Relaxed point defects in GaTaO4 (P2/c)

Each is one defect in a periodic cell, named by the atoms that it adds and removes. Nearby atoms may have rearranged, and its site needn't be the most stable one. Unless it was free, the lattice is the bulk crystal's, which may come from another functional.

One O vacancy (Ga16O63Ta16, charge +2), loosely relaxed in r2SCAN:
95
Lattice="9.1889 -5.5746 0.0667 -9.1889 -5.5746 -0.0667 -0.0198 -5.5746 -9.9319" pbc="T T T"
O -5.678 -11.77 -9.567
O -1.181 -6.274 -9.618
O -1.266 -14.566 -9.545
O -1.075 -11.773 -9.547
O 3.565 -11.717 -9.545
O -5.994 -9.004 -9.467
O -1.287 -9.005 -9.542
O 3.333 -8.97 -9.521
Ta 8.914 -10.441 -8.79
Ga -2.308 -13.013 -8.696
Ga 2.374 -12.869 -8.732
Ta -4.653 -10.171 -8.72
Ta -0.026 -10.143 -8.695
Ta 4.6 -10.102 -8.673
Ga -2.403 -7.556 -8.686
Ga 2.274 -7.451 -8.675
O -3.582 -11.769 -7.865
O 1.032 -6.126 -7.862
O 1.041 -11.819 -7.848
O 5.616 -11.791 -7.825
O -3.408 -9.013 -7.837
O 1.214 -8.97 -7.837
O 5.84 -8.973 -7.789
O -1.208 -13.32 -7.079
O -5.706 -10.523 -7.064
O -1.058 -10.524 -7.057
O 3.525 -10.529 -7.058
O -5.944 -7.773 -7.107
O -1.256 -7.7 -7.086
O -1.028 -4.887 -7.071
O 3.33 -7.734 -7.037
Ta -4.621 -6.574 -6.261
Ta -0.004 -12.148 -6.19
Ga -2.314 -9.273 -6.227
Ga 2.295 -9.267 -6.204
Ga 6.881 -9.263 -6.151
Ta -0.001 -6.581 -6.193
Ta 4.581 -6.598 -6.162
Ga -6.763 -9.301 -6.073
O 1.245 -13.365 -5.395
O -3.552 -10.526 -5.398
O 1.047 -10.515 -5.362
O -3.368 -7.72 -5.406
O 1.06 -4.924 -5.378
O 5.618 -10.534 -5.344
O 1.232 -7.731 -5.345
O 5.839 -7.741 -5.323
O -1.044 -11.778 -4.562
O -1.252 -8.96 -4.606
O 3.341 -8.976 -4.551
O -5.664 -6.198 -4.628
O -1.05 -6.187 -4.593
O -1.245 -3.422 -4.584
O -5.775 -8.949 -4.536
O 3.542 -6.196 -4.53
Ta -0.01 -10.097 -3.752
Ga -6.853 -7.462 -3.779
Ga -2.313 -7.432 -3.756
Ta -4.538 -10.173 -3.734
Ta 4.576 -10.147 -3.693
Ga 2.302 -7.455 -3.695
Ga 6.894 -7.482 -3.693
Ta -0.002 -4.567 -3.71
O 1.086 -11.78 -2.932
O -3.329 -8.976 -2.909
O -3.555 -6.201 -2.909
O 1.053 -6.195 -2.871
O 1.242 -3.391 -2.865
O 1.234 -8.98 -2.846
O 5.827 -8.991 -2.843
O 5.681 -6.208 -2.847
O -1.022 -10.532 -2.099
O -5.849 -7.725 -2.109
O -1.236 -7.728 -2.112
O -5.66 -4.932 -2.119
O -1.05 -4.948 -2.092
O 3.564 -4.945 -2.062
O -1.25 -2.19 -2.113
O 3.339 -7.727 -2.024
Ta 0.056 -1.049 -1.392
Ga -2.296 -9.234 -1.281
Ta -4.597 -6.572 -1.274
Ga -2.312 -3.711 -1.265
Ga 2.283 -9.256 -1.197
Ta 0.004 -6.581 -1.235
Ta 4.625 -6.57 -1.234
Ga 2.311 -3.704 -1.226
O 1.027 -10.532 -0.379
O -3.347 -7.72 -0.409
O -3.58 -4.921 -0.412
O 1.061 -4.947 -0.387
O 5.675 -4.929 -0.364
O 1.217 -2.141 -0.38
O 5.8 -7.769 -0.344
O 1.219 -7.741 -0.302

One Ga vacancy (Ga15O64Ta16, charge -3), loosely relaxed in r2SCAN:
95
Lattice="9.1889 -5.5746 0.0667 -9.1889 -5.5746 -0.0667 -0.0198 -5.5746 -9.9319" pbc="T T T"
O -5.794 -9.068 -9.672
O -5.664 -11.799 -9.566
O 3.608 -11.696 -9.557
O -1.267 -14.554 -9.549
O -1.086 -11.78 -9.536
O -1.263 -9.002 -9.541
O 3.333 -8.982 -9.516
O -1.068 -6.224 -9.543
Ta 0.026 -15.68 -8.695
Ga -2.318 -13.05 -8.71
Ta -0.009 -10.193 -8.654
Ta 4.571 -10.193 -8.699
Ta -4.654 -10.104 -8.724
Ga -2.307 -7.476 -8.713
Ga 2.281 -7.471 -8.677
O -3.557 -11.798 -7.879
O -3.358 -8.98 -7.873
O 1.038 -6.225 -7.855
O 5.651 -11.78 -7.819
O 0.956 -11.696 -7.797
O 1.231 -8.983 -7.84
O 5.826 -9.002 -7.814
O 1.168 -14.644 -7.749
O -1.271 -13.309 -7.062
O -5.67 -10.545 -7.089
O -1.252 -7.726 -7.057
O -1.079 -4.964 -7.066
O -1.112 -10.489 -7.031
O 3.545 -10.511 -7.019
O 3.337 -7.739 -7.034
O -5.739 -7.849 -6.931
Ta 0.022 -12.156 -6.253
Ga -6.904 -9.225 -6.285
Ta -4.636 -6.591 -6.274
Ga 2.289 -9.268 -6.201
Ga 6.882 -9.264 -6.177
Ga -2.329 -9.239 -6.216
Ta 4.587 -6.571 -6.194
Ta -0.012 -6.546 -6.225
O -3.565 -10.512 -5.402
O 1.051 -10.514 -5.363
O -3.339 -7.713 -5.37
O 1.235 -7.724 -5.371
O 1.045 -4.94 -5.355
O 1.236 -13.3 -5.322
O 5.663 -10.489 -5.299
O 5.827 -7.724 -5.32
O -1.063 -11.769 -4.572
O -5.872 -9.03 -4.56
O -1.247 -8.986 -4.575
O 3.351 -8.989 -4.57
O -5.648 -6.203 -4.597
O -1.056 -6.196 -4.58
O 3.535 -6.218 -4.551
O -1.247 -3.406 -4.589
Ga -6.888 -7.462 -3.771
Ta -4.594 -10.168 -3.747
Ta -0.013 -10.169 -3.742
Ta 4.593 -10.146 -3.703
Ga 2.282 -7.462 -3.719
Ga -2.304 -7.442 -3.744
Ga 6.885 -7.443 -3.677
Ta -0.012 -4.57 -3.719
O 1.048 -11.793 -2.872
O -3.358 -8.987 -2.914
O 1.266 -9.031 -2.93
O -3.551 -6.196 -2.91
O 1.042 -6.203 -2.894
O 1.232 -3.416 -2.853
O 5.829 -8.982 -2.833
O 5.645 -6.194 -2.85
O -1.041 -10.512 -2.087
O -5.842 -7.723 -2.118
O -1.269 -7.712 -2.118
O 3.346 -7.723 -2.1
O -5.653 -4.939 -2.134
O -1.081 -4.915 -2.123
O 3.531 -4.939 -2.059
O -1.246 -2.149 -2.102
Ga -2.277 -9.239 -1.273
Ta -4.595 -6.546 -1.266
Ga 2.296 -9.226 -1.203
Ta 0.03 -6.591 -1.217
Ta 4.561 -6.582 -1.168
Ga -2.3 -3.69 -1.245
Ga 2.293 -3.693 -1.221
Ta -0.004 -0.997 -1.229
O 1.131 -7.85 -0.558
O 1.063 -10.546 -0.4
O -3.356 -7.727 -0.432
O 5.852 -7.736 -0.36
O -3.529 -4.965 -0.422
O 1.037 -4.937 -0.403
O 5.695 -4.915 -0.391
O 1.245 -2.165 -0.389

One Ga vacancy (Ga15O64Ta16, charge -2, atomic moments summing to 0.9 μB), loosely relaxed in r2SCAN:
95
Lattice="9.1889 -5.5746 0.0667 -9.1889 -5.5746 -0.0667 -0.0198 -5.5746 -9.9319" pbc="T T T"
O -5.803 -9.067 -9.664
O -1.266 -14.552 -9.553
O -5.662 -11.796 -9.564
O -1.09 -11.774 -9.535
O 3.612 -11.694 -9.546
O -1.267 -8.999 -9.544
O 3.331 -8.978 -9.521
O -1.068 -6.218 -9.546
Ta 0.019 -15.691 -8.719
Ga -2.323 -13.047 -8.71
Ta -0.009 -10.173 -8.653
Ta 4.572 -10.176 -8.699
Ta -4.648 -10.113 -8.703
Ga -2.305 -7.472 -8.712
Ga 2.282 -7.467 -8.677
O -3.557 -11.792 -7.876
O -3.359 -8.978 -7.869
O 1.036 -6.221 -7.857
O 1.173 -14.641 -7.757
O 5.655 -11.773 -7.82
O 0.948 -11.696 -7.81
O 1.234 -8.979 -7.834
O 5.833 -8.998 -7.811
O -1.26 -13.31 -7.069
O -5.674 -10.551 -7.084
O -1.253 -7.721 -7.059
O -1.069 -4.953 -7.072
O -1.111 -10.486 -7.034
O 3.547 -10.514 -7.02
O 3.341 -7.741 -7.035
O -5.737 -7.856 -6.944
Ga -6.9 -9.233 -6.276
Ta -4.636 -6.593 -6.27
Ta 0.019 -12.15 -6.246
Ga 2.296 -9.27 -6.198
Ga 6.88 -9.26 -6.172
Ga -2.328 -9.239 -6.212
Ta 0 -6.561 -6.218
Ta 4.586 -6.576 -6.186
O -3.566 -10.513 -5.4
O 1.053 -10.517 -5.366
O -3.34 -7.713 -5.372
O 1.24 -7.73 -5.366
O 1.041 -4.943 -5.361
O 1.238 -13.302 -5.333
O 5.664 -10.495 -5.302
O 5.834 -7.724 -5.32
O -1.061 -11.769 -4.572
O -5.874 -9.03 -4.561
O -1.246 -8.984 -4.576
O 3.356 -8.989 -4.566
O -5.649 -6.204 -4.599
O -1.056 -6.196 -4.584
O -1.246 -3.406 -4.591
O 3.536 -6.22 -4.545
Ga -6.891 -7.465 -3.776
Ta -4.593 -10.164 -3.748
Ta -0.014 -10.164 -3.739
Ta 4.597 -10.148 -3.702
Ga 2.285 -7.465 -3.714
Ga -2.304 -7.441 -3.745
Ga 6.885 -7.445 -3.677
Ta -0.015 -4.57 -3.72
O 1.048 -11.795 -2.877
O -3.36 -8.984 -2.913
O 1.268 -9.03 -2.928
O -3.55 -6.196 -2.905
O 1.043 -6.204 -2.892
O 1.227 -3.415 -2.856
O 5.828 -8.981 -2.831
O 5.642 -6.195 -2.849
O -1.04 -10.513 -2.088
O -5.847 -7.729 -2.123
O -1.267 -7.712 -2.119
O 3.34 -7.725 -2.086
O -5.647 -4.942 -2.127
O -1.082 -4.92 -2.12
O 3.529 -4.942 -2.056
O -1.252 -2.149 -2.102
Ga -2.279 -9.239 -1.277
Ta -4.606 -6.561 -1.271
Ga -2.299 -3.686 -1.25
Ga 2.293 -9.235 -1.211
Ta 0.029 -6.592 -1.224
Ta 4.565 -6.576 -1.174
Ga 2.287 -3.696 -1.224
Ta -0.002 -1.003 -1.239
O 1.127 -7.858 -0.543
O 1.067 -10.552 -0.404
O -3.355 -7.722 -0.429
O 5.843 -7.737 -0.353
O -3.536 -4.955 -0.416
O 1.035 -4.94 -0.402
O 5.694 -4.913 -0.388
O 1.242 -2.167 -0.387

One Ta vacancy (Ga16O64Ta15, charge -5), loosely relaxed in r2SCAN:
95
Lattice="9.1889 -5.5746 0.0667 -9.1889 -5.5746 -0.0667 -0.0198 -5.5746 -9.9319" pbc="T T T"
O -1.132 -14.056 -9.912
O -5.646 -11.782 -9.583
O 3.54 -11.802 -9.504
O -1.153 -11.636 -9.465
O -5.902 -9.024 -9.524
O -1.31 -8.97 -9.544
O 3.322 -9.038 -9.519
O -1.221 -6.279 -9.542
Ga -2.276 -13.08 -8.736
Ta -4.629 -10.179 -8.719
Ta 4.594 -10.178 -8.661
Ta -0.016 -10.063 -8.691
Ga -2.345 -7.469 -8.676
Ga 2.31 -7.468 -8.705
Ga 2.243 -13.08 -8.646
O -3.574 -11.803 -7.878
O 1.12 -11.635 -7.916
O -3.356 -9.039 -7.862
O 5.869 -9.024 -7.858
O 5.612 -11.783 -7.798
O 1.276 -8.97 -7.837
O 1.187 -6.278 -7.838
O 1.1 -14.055 -7.469
O -0.998 -10.563 -7.07
O -5.667 -10.504 -7.067
O -1.231 -7.783 -7.087
O -5.751 -7.721 -7.087
O -1.356 -13.269 -7.042
O 3.546 -10.487 -7.009
O 3.416 -7.758 -7.038
O -1.139 -4.981 -6.927
Ta -0.016 -6.363 -6.451
Ta 0.159 -12.348 -6.382
Ga -2.226 -9.303 -6.25
Ga 6.945 -9.267 -6.156
Ga -6.959 -9.242 -6.233
Ga 2.229 -9.196 -6.173
Ta 4.603 -6.588 -6.151
Ta -4.615 -6.541 -6.199
O 1.091 -10.578 -5.417
O -3.544 -10.521 -5.396
O -3.344 -7.731 -5.418
O 1.209 -7.701 -5.382
O 5.63 -10.484 -5.311
O 5.836 -7.746 -5.288
O 1.078 -4.957 -5.3
O -7.904 -7.716 -5.246
O -0.99 -11.858 -4.686
O -1.264 -9.086 -4.6
O -5.819 -8.996 -4.601
O 3.336 -8.98 -4.553
O -5.648 -6.206 -4.57
O -1.029 -6.226 -4.569
O 3.529 -6.225 -4.533
O -1.231 -3.464 -4.527
Ta 0.022 -10.296 -3.784
Ta -4.602 -10.163 -3.758
Ga -2.257 -7.472 -3.848
Ta 4.587 -10.102 -3.691
Ga -6.946 -7.473 -3.668
Ga 2.149 -7.456 -3.731
Ga 7.026 -7.456 -3.651
Ta -0.038 -4.72 -3.662
O 1.015 -11.802 -2.881
O -3.384 -8.997 -2.915
O 1.216 -9.039 -2.923
O -3.556 -6.207 -2.947
O 5.647 -6.226 -2.851
O 1.25 -3.512 -2.851
O 5.839 -8.981 -2.829
O 0.975 -6.284 -2.764
O -1.3 -7.716 -2.27
O -1.094 -10.532 -2.148
O -5.861 -7.73 -2.097
O 3.338 -7.744 -2.093
O -5.644 -4.908 -2.138
O 3.53 -4.946 -2.053
O -1.224 -2.126 -2.067
O -1.107 -5.004 -2.032
Ga -2.245 -9.242 -1.281
Ta -4.588 -6.54 -1.318
Ga -2.244 -3.621 -1.275
Ga 2.23 -9.267 -1.227
Ta 4.573 -6.587 -1.232
Ga 2.212 -3.727 -1.2
Ta -0.174 -6.774 -1.068
Ta 0.002 -0.789 -1
O 1.125 -10.556 -0.521
O -3.452 -7.72 -0.43
O 1.341 -7.696 -0.405
O 0.984 -4.988 -0.38
O -3.56 -4.912 -0.439
O 5.652 -4.929 -0.38
O 1.216 -2.21 -0.36
O 5.758 -7.758 -0.343

One Ta vacancy (Ga16O64Ta15, charge -4, atomic moments summing to 0.9 μB), loosely relaxed in r2SCAN:
95
Lattice="9.1889 -5.5746 0.0667 -9.1889 -5.5746 -0.0667 -0.0198 -5.5746 -9.9319" pbc="T T T"
O -1.147 -14.1 -9.891
O -5.637 -11.786 -9.583
O 3.536 -11.791 -9.51
O -1.132 -11.667 -9.48
O -5.907 -9.019 -9.52
O -1.31 -8.981 -9.543
O 3.333 -9.027 -9.525
O -1.218 -6.284 -9.541
Ga -2.305 -13.051 -8.714
Ga 2.269 -13.054 -8.666
Ta -4.624 -10.169 -8.721
Ta 4.589 -10.17 -8.658
Ta -0.017 -10.061 -8.69
Ga -2.345 -7.471 -8.676
Ga 2.311 -7.471 -8.704
O -3.571 -11.791 -7.871
O 1.1 -11.665 -7.903
O -3.366 -9.028 -7.855
O 5.873 -9.018 -7.863
O 5.603 -11.787 -7.798
O 1.276 -8.982 -7.838
O 1.185 -6.283 -7.839
O 1.109 -14.098 -7.494
O -1.339 -13.278 -7.056
O -1.015 -10.56 -7.072
O -5.668 -10.51 -7.073
O -1.238 -7.783 -7.086
O -5.801 -7.72 -7.082
O 3.541 -10.489 -7.012
O 3.416 -7.76 -7.04
O -1.131 -4.973 -6.921
Ta -0.013 -6.383 -6.447
Ta 0.117 -12.298 -6.347
Ga -6.929 -9.278 -6.217
Ga -2.235 -9.29 -6.24
Ga 6.934 -9.271 -6.157
Ga 2.23 -9.193 -6.17
Ta -4.62 -6.55 -6.202
Ta 4.599 -6.592 -6.146
O 1.081 -10.569 -5.413
O -3.545 -10.52 -5.395
O -3.35 -7.726 -5.407
O 1.213 -7.704 -5.375
O 5.624 -10.498 -5.319
O 5.838 -7.746 -5.294
O 1.076 -4.955 -5.308
O 1.278 -13.296 -5.225
O -1.005 -11.844 -4.683
O -1.264 -9.078 -4.589
O -5.824 -8.993 -4.601
O -5.655 -6.207 -4.575
O -1.027 -6.226 -4.551
O 3.339 -8.984 -4.55
O 3.528 -6.221 -4.531
O -1.23 -3.45 -4.541
Ta 0.026 -10.277 -3.774
Ta -4.603 -10.164 -3.758
Ga -2.255 -7.469 -3.831
Ta 4.588 -10.111 -3.692
Ga -6.947 -7.469 -3.685
Ga 2.159 -7.46 -3.735
Ta -0.041 -4.699 -3.676
Ga 7.016 -7.459 -3.648
O 1.013 -11.802 -2.897
O -3.381 -8.994 -2.916
O 1.217 -9.027 -2.91
O -3.547 -6.208 -2.94
O 5.647 -6.222 -2.851
O 1.251 -3.504 -2.86
O 5.837 -8.985 -2.832
O 0.992 -6.269 -2.768
O -1.293 -7.722 -2.222
O -1.091 -10.53 -2.141
O -5.853 -7.725 -2.107
O 3.334 -7.746 -2.087
O -5.637 -4.923 -2.13
O 3.531 -4.945 -2.053
O -1.227 -2.129 -2.074
O -1.094 -4.992 -2.037
Ga -2.279 -9.282 -1.303
Ta -4.583 -6.549 -1.314
Ga -2.245 -3.619 -1.278
Ga 2.239 -9.272 -1.225
Ta 4.575 -6.593 -1.236
Ga 2.221 -3.714 -1.208
Ta -0.128 -6.72 -1.105
Ta -0.001 -0.809 -1.001
O 1.116 -10.547 -0.527
O -3.399 -7.72 -0.434
O 1.322 -7.704 -0.392
O 1.001 -4.985 -0.378
O -3.555 -4.915 -0.435
O 5.653 -4.936 -0.376
O 1.223 -2.209 -0.361
O 5.758 -7.761 -0.342

One interstitial O atom (Ga16O65Ta16, charge -2), loosely relaxed in r2SCAN:
97
Lattice="9.1889 -5.5746 0.0667 -9.1889 -5.5746 -0.0667 -0.0198 -5.5746 -9.9319" pbc="T T T"
O -1.347 -14.592 -9.716
O -1.09 -11.779 -9.576
O -5.722 -11.75 -9.607
O -5.815 -8.968 -9.603
O 3.485 -11.78 -9.475
O -1.251 -9.01 -9.466
O 3.312 -8.982 -9.478
O -1.091 -6.155 -9.464
Ga -2.331 -13.08 -8.79
Ta -4.648 -10.182 -8.675
Ta 0.026 -10.208 -8.661
Ga -2.316 -7.454 -8.656
Ta -0.109 -15.542 -8.6
Ga 2.254 -13.046 -8.618
Ta 4.544 -10.159 -8.639
Ga 2.305 -7.413 -8.606
O -3.615 -11.838 -7.985
O -7.759 -9.126 -7.928
O 0.976 -11.806 -7.798
O 5.604 -11.778 -7.789
O -3.377 -9.014 -7.843
O 1.223 -8.987 -7.813
O 5.82 -8.997 -7.795
O 1.003 -6.186 -7.812
O -0.804 -13.722 -7.554
O -1.121 -10.579 -7.054
O -5.855 -7.742 -7.065
O -5.592 -10.589 -7.024
O 3.497 -10.531 -7.014
O -1.275 -7.769 -7.027
O 3.4 -7.746 -6.963
O -1.119 -4.999 -7.013
O -2.342 -12.802 -6.163
Ta -0.308 -12.28 -6.221
Ga -6.887 -9.307 -6.236
Ga -2.333 -9.29 -6.204
Ga 2.226 -9.314 -6.178
Ga 6.875 -9.246 -6.153
Ta -4.632 -6.579 -6.198
Ta -0.025 -6.586 -6.217
Ta 4.825 -6.71 -6.106
O 1.123 -13.318 -5.376
O -3.551 -10.57 -5.355
O 0.924 -10.592 -5.388
O -3.383 -7.763 -5.387
O 5.649 -10.556 -5.344
O 1.191 -7.749 -5.343
O 1.028 -4.953 -5.337
O 5.278 -8.141 -4.753
O -5.886 -8.979 -4.598
O -1.283 -9.012 -4.568
O -5.657 -6.182 -4.6
O -1.071 -6.204 -4.56
O 3.078 -9.141 -4.479
O 3.538 -6.219 -4.544
O -1.299 -3.43 -4.549
O -1.033 -11.829 -4.407
Ta 4.64 -9.958 -3.752
Ga -6.965 -7.409 -3.805
Ga -2.344 -7.448 -3.76
Ta -4.689 -10.199 -3.75
Ta -0.007 -10.173 -3.732
Ga 2.276 -7.477 -3.725
Ta -0.014 -4.582 -3.708
Ga 6.851 -7.507 -3.573
O -3.566 -6.151 -2.953
O -3.408 -9.004 -2.948
O 1.047 -6.203 -2.873
O 1.217 -3.407 -2.863
O 1.071 -11.742 -2.801
O 1.153 -8.96 -2.793
O 5.62 -6.198 -2.774
O 5.881 -9.021 -2.625
O -1.094 -10.53 -2.098
O -5.874 -7.7 -2.14
O -1.295 -7.704 -2.13
O 3.333 -7.727 -2.079
O -5.623 -4.871 -2.149
O -1.026 -4.949 -2.06
O 3.496 -4.939 -2.033
O -1.222 -2.149 -1.998
Ga -2.378 -9.293 -1.338
Ta -0.022 -6.614 -1.257
Ta -4.622 -6.496 -1.333
Ga 2.277 -9.277 -1.202
Ta 4.576 -6.612 -1.16
Ga 2.274 -3.624 -1.204
Ta -0.018 -0.926 -1.155
Ga -2.259 -3.721 -1.146
O -3.418 -7.726 -0.489
O -3.54 -4.96 -0.377
O 1.052 -4.94 -0.376
O 5.581 -4.946 -0.353
O 0.987 -10.449 -0.326
O 1.221 -7.726 -0.333
O 5.843 -7.705 -0.284
O 1.233 -2.127 -0.339

One interstitial O atom (Ga16O65Ta16, charge -1, atomic moments summing to 0.9 μB), loosely relaxed in r2SCAN:
97
Lattice="9.1889 -5.5746 0.0667 -9.1889 -5.5746 -0.0667 -0.0198 -5.5746 -9.9319" pbc="T T T"
O -1.335 -14.596 -9.702
O -5.715 -11.758 -9.598
O -1.094 -11.774 -9.576
O -5.835 -8.971 -9.596
O 3.486 -11.781 -9.472
O -1.256 -9.011 -9.463
O 3.31 -8.984 -9.478
O -1.084 -6.164 -9.473
Ga -2.34 -13.072 -8.808
Ta -4.642 -10.164 -8.695
Ta 0.018 -10.207 -8.654
Ga -2.314 -7.454 -8.656
Ta -0.098 -15.578 -8.635
Ga 2.246 -13.04 -8.626
Ta 4.543 -10.16 -8.639
Ga 2.288 -7.425 -8.621
O -3.602 -11.824 -7.977
O 1.375 -14.67 -7.848
O 1.004 -11.784 -7.788
O 5.606 -11.78 -7.779
O -3.379 -9.013 -7.841
O 1.216 -8.988 -7.804
O 5.831 -9.007 -7.809
O 1.007 -6.188 -7.818
O -0.84 -13.607 -7.524
O -5.861 -7.75 -7.071
O -5.605 -10.581 -7.042
O -1.128 -10.604 -7.04
O 3.503 -10.525 -7.004
O -1.271 -7.766 -7.026
O 3.378 -7.738 -6.975
O -1.101 -4.991 -7.032
O -2.397 -12.924 -6.173
Ta -0.238 -12.261 -6.197
Ga -6.89 -9.309 -6.239
Ga -2.331 -9.287 -6.203
Ga 2.23 -9.316 -6.168
Ga 6.873 -9.33 -6.16
Ta -4.643 -6.588 -6.203
Ta -0.014 -6.595 -6.212
Ta 4.746 -6.661 -6.146
O 1.149 -13.309 -5.369
O -3.547 -10.581 -5.362
O 0.945 -10.585 -5.369
O -3.385 -7.756 -5.386
O 5.635 -10.54 -5.326
O 1.203 -7.755 -5.337
O 1.023 -4.949 -5.342
O 5.319 -8.004 -4.771
O -5.877 -8.977 -4.605
O -1.279 -9.011 -4.57
O -5.66 -6.181 -4.594
O -1.074 -6.203 -4.57
O -1.302 -3.423 -4.555
O 3.161 -9.09 -4.495
O 3.509 -6.191 -4.549
O -1.057 -11.824 -4.434
Ga -2.342 -7.452 -3.757
Ga -6.946 -7.42 -3.793
Ta -4.683 -10.196 -3.747
Ta -0.013 -10.163 -3.72
Ta 4.636 -10.006 -3.71
Ga 2.281 -7.46 -3.716
Ta -0.018 -4.582 -3.709
Ga 6.869 -7.491 -3.531
O -3.403 -9.004 -2.946
O -3.572 -6.162 -2.942
O 1.041 -6.203 -2.873
O 1.218 -3.411 -2.868
O 1.059 -11.757 -2.815
O 1.181 -8.972 -2.815
O 5.623 -6.192 -2.765
O 5.873 -9.025 -2.642
O -1.089 -10.535 -2.093
O -5.874 -7.713 -2.134
O -1.287 -7.714 -2.129
O 3.333 -7.728 -2.071
O -5.637 -4.891 -2.144
O -1.037 -4.949 -2.066
O 3.499 -4.941 -2.033
O -1.223 -2.163 -1.995
Ga -2.374 -9.297 -1.334
Ta -0.027 -6.607 -1.256
Ta -4.631 -6.52 -1.314
Ga 2.277 -9.265 -1.205
Ta 4.577 -6.607 -1.156
Ga 2.272 -3.646 -1.205
Ta -0.007 -0.944 -1.168
Ga -2.261 -3.723 -1.144
O -3.412 -7.737 -0.486
O -3.548 -4.96 -0.387
O 1.045 -4.943 -0.37
O 1.002 -10.468 -0.335
O 1.216 -7.729 -0.34
O 5.839 -7.716 -0.285
O 5.587 -4.949 -0.349
O 1.233 -2.141 -0.345

One interstitial Ga atom (Ga17O64Ta16, charge +3), loosely relaxed in r2SCAN:
97
Lattice="9.1889 -5.5746 0.0667 -9.1889 -5.5746 -0.0667 -0.0198 -5.5746 -9.9319" pbc="T T T"
O -5.646 -11.776 -9.578
O -1.094 -11.763 -9.58
O -5.867 -8.971 -9.588
O -1.259 -8.967 -9.55
O -1.256 -14.55 -9.543
O 3.512 -11.765 -9.494
O 3.347 -8.965 -9.491
O -1.079 -6.192 -9.537
Ta -0.016 -15.702 -8.681
Ga -2.311 -13.021 -8.707
Ga 2.279 -13.017 -8.678
Ta -4.614 -10.128 -8.741
Ta -0.02 -10.139 -8.701
Ta 4.579 -10.14 -8.654
Ga -2.319 -7.447 -8.716
Ga 2.28 -7.427 -8.678
O -3.55 -11.767 -7.886
O 1.046 -11.764 -7.863
O -3.372 -8.977 -7.881
O 1.212 -8.965 -7.866
O 1.238 -14.546 -7.835
O 5.653 -11.763 -7.778
O 5.819 -8.968 -7.807
O 1.017 -6.201 -7.845
O -1.235 -13.305 -7.074
O -5.641 -10.511 -7.107
O -1.057 -10.543 -7.08
O -1.274 -7.76 -7.075
O -5.844 -7.705 -7.087
O 3.567 -10.501 -6.987
O 3.318 -7.711 -7.042
O -1.067 -4.937 -7.024
Ga -2.318 -9.317 -6.265
Ga -6.843 -9.23 -6.294
Ga 2.234 -9.248 -6.267
Ta -4.58 -6.572 -6.265
Ta -0.045 -6.596 -6.268
Ta 0.023 -12.156 -6.219
Ga 6.882 -9.194 -6.221
Ta 4.589 -6.578 -6.196
O -3.563 -10.527 -5.391
O 1.063 -10.532 -5.374
O -3.374 -7.739 -5.378
O 1.175 -7.714 -5.356
O 1.12 -4.957 -5.4
O 1.211 -13.366 -5.299
O 5.856 -7.729 -5.312
O 5.665 -10.48 -5.208
O -1.033 -11.817 -4.592
O -1.252 -9.071 -4.63
O -5.841 -8.971 -4.604
O 3.268 -8.901 -4.64
O 3.524 -6.198 -4.552
O -5.677 -6.141 -4.597
O -1.103 -6.244 -4.548
O -1.246 -3.558 -4.534
Ta -4.626 -10.184 -3.767
Ga -6.861 -7.428 -3.757
Ta 0.339 -4.528 -3.755
Ta 0.016 -10.183 -3.723
Ta 4.24 -10.101 -3.669
Ga -2.305 -7.727 -3.746
Ga 2.252 -7.428 -3.735
Ga 6.883 -7.406 -3.679
Ga -2.306 -5.009 -3.745
O 1.055 -11.774 -2.872
O -3.357 -9.071 -2.862
O 5.825 -9.134 -2.891
O 1.233 -8.972 -2.887
O -3.508 -6.246 -2.943
O 1.069 -6.141 -2.895
O 5.612 -6.242 -2.832
O 1.312 -3.326 -2.785
O -1.087 -4.905 -2.217
O -1.047 -10.527 -2.099
O 3.368 -7.793 -2.125
O -5.786 -7.713 -2.135
O -1.236 -7.739 -2.113
O -5.731 -4.958 -2.09
O -1.278 -2.154 -2.112
O 3.516 -4.957 -2.05
Ga -2.292 -9.318 -1.226
Ga 2.232 -9.231 -1.195
Ta -4.563 -6.597 -1.223
Ta -0.028 -6.574 -1.229
Ta 4.556 -6.582 -1.206
Ga 2.345 -3.674 -1.158
Ga -2.303 -3.622 -1.204
Ta -0.01 -1.003 -1.229
O -3.543 -4.937 -0.466
O 1.031 -10.511 -0.383
O -3.337 -7.761 -0.415
O 1.233 -7.705 -0.403
O 5.813 -7.732 -0.351
O 1.011 -4.926 -0.438
O 1.261 -2.137 -0.383
O 5.635 -4.97 -0.345
